Relaxed structures: In0.5Ga0.5P/In0.0625Al0.3125Ga0.625As0.5P0.5 on GaAs(001)

Each layer is strained to the substrate's lattice, and an alloy is one quasirandom cell.

Bulk In0.0625Al0.3125Ga0.625As0.5P0.5, strained in its (001) plane (5 Al, 8 As, 10 Ga, 1 In and 8 P atoms), relaxed in r2SCAN+rVV10:
32
Lattice="7.9917 0 0 0 7.9917 0 0 0 11.0101" pbc="T T T"
Ga 3.992 4 0.592
Ga 0.004 4.05 0.633
Al 3.946 7.986 0.644
Al 0.055 7.941 0.686
As 2.024 4.011 2.018
As 5.967 4.008 2.014
P 2.016 7.975 2.039
As 5.982 7.978 2.033
Ga 2.02 1.963 3.375
Al 5.973 2.009 3.417
Ga 2.064 6.027 3.417
Ga 5.927 5.98 3.458
As 3.983 1.983 4.848
As 0.014 2.078 4.756
As 0.014 5.921 4.756
P 3.979 6.01 4.839
Ga 0.058 4.002 6.24
Ga 3.945 4.051 6.193
In 7.99 0.002 6.29
Al 3.988 7.939 6.251
P 2.016 4.011 7.595
As 5.982 4.007 7.59
P 2.103 7.977 7.675
P 5.878 7.975 7.677
Ga 2.063 2.013 8.928
Al 5.928 1.964 8.97
Ga 2.015 5.978 8.969
Ga 5.976 6.02 9.012
As 0.013 1.985 10.299
P 3.981 1.996 10.325
P 0.016 6.009 10.298
P 3.98 5.993 10.323

A superlattice of the two layers (8 Al, 14 As, 27 Ga, 13 In and 34 P atoms), relaxed in r2SCAN:
96
Lattice="7.9917 0 0 0 7.9917 0 0 0 33.5125" pbc="T T T"
Ga 7.982 4.023 0.644
Ga 4 4.051 0.609
Ga 4.012 7.931 0.647
In 7.968 7.976 0.722
P 2.006 4.009 1.905
P 5.978 4.086 1.968
P 2.126 7.987 2.04
P 5.859 7.89 2.119
In 2.055 2.045 3.492
In 5.944 2.036 3.485
Ga 5.947 5.943 3.461
In 2.034 5.954 3.506
P 7.868 5.985 4.828
P 0.002 1.992 4.942
P 4.113 5.878 4.959
P 4.003 2.112 5.089
Ga 4.04 4.036 6.435
In 7.954 4.026 6.417
In 7.945 7.947 6.419
In 4.035 7.954 6.426
P 2.106 4.103 7.783
P 5.891 3.998 7.9
P 1.994 7.878 7.9
P 5.991 0.004 8.018
Ga 2.04 5.95 9.242
In 2.035 2.032 9.253
Ga 5.954 2.037 9.268
Ga 5.963 5.96 9.252
P 0.003 5.878 10.495
P 7.883 2.118 10.608
P 4.004 5.984 10.62
P 4.106 1.999 10.731
In 7.959 7.956 11.937
Ga 4.034 4.028 11.996
Ga 7.95 4.039 11.969
Ga 4.042 7.951 11.987
P 1.989 4 13.221
P 2.091 0.002 13.291
P 6 4.108 13.369
P 5.915 7.877 13.424
In 2.004 2.021 14.785
In 5.993 2.005 14.806
In 2.009 5.976 14.784
Ga 5.981 5.984 14.831
P 4.076 5.994 16.249
P 7.91 6.006 16.233
P 0.01 1.994 16.338
P 3.99 1.997 16.331
Ga 4.01 4.016 17.55
Ga 7.977 4.033 17.578
Al 0.024 7.967 17.609
Al 3.974 7.976 17.598
As 2.02 4.026 18.947
P 2.007 7.963 18.946
As 5.971 4.005 18.984
As 5.987 7.983 19
Ga 2.019 1.96 20.288
Al 5.971 2.009 20.375
Ga 2.054 6.034 20.353
Ga 5.933 5.982 20.41
As 0.022 2.078 21.69
As 0.017 5.925 21.704
As 3.971 1.98 21.781
P 3.974 6.014 21.773
Ga 3.94 4.051 23.122
In 7.99 0.007 23.23
Ga 0.061 4.002 23.173
Al 3.984 7.939 23.185
P 2.017 4.012 24.526
As 5.979 4.006 24.519
P 2.104 7.976 24.609
P 5.875 7.976 24.61
Ga 2.063 2.014 25.854
Al 5.926 1.965 25.9
Ga 2.016 5.978 25.898
Ga 5.974 6.019 25.944
As 0.015 1.985 27.223
P 3.978 1.996 27.249
P 0.018 6.008 27.225
P 3.976 5.992 27.254
Ga 3.989 3.996 28.528
Ga 0.007 4.049 28.569
Al 0.061 7.942 28.618
Al 3.94 7.989 28.578
As 5.969 4.007 29.94
As 5.982 7.978 29.944
As 2.024 4.003 29.96
P 2.015 7.98 29.985
Ga 2.016 1.965 31.336
Al 5.981 2 31.328
Ga 2.07 6.023 31.352
Ga 5.925 5.988 31.368
As 7.98 2.071 32.705
As 0.005 5.929 32.667
As 4.015 1.984 32.772
P 3.994 6.004 32.753
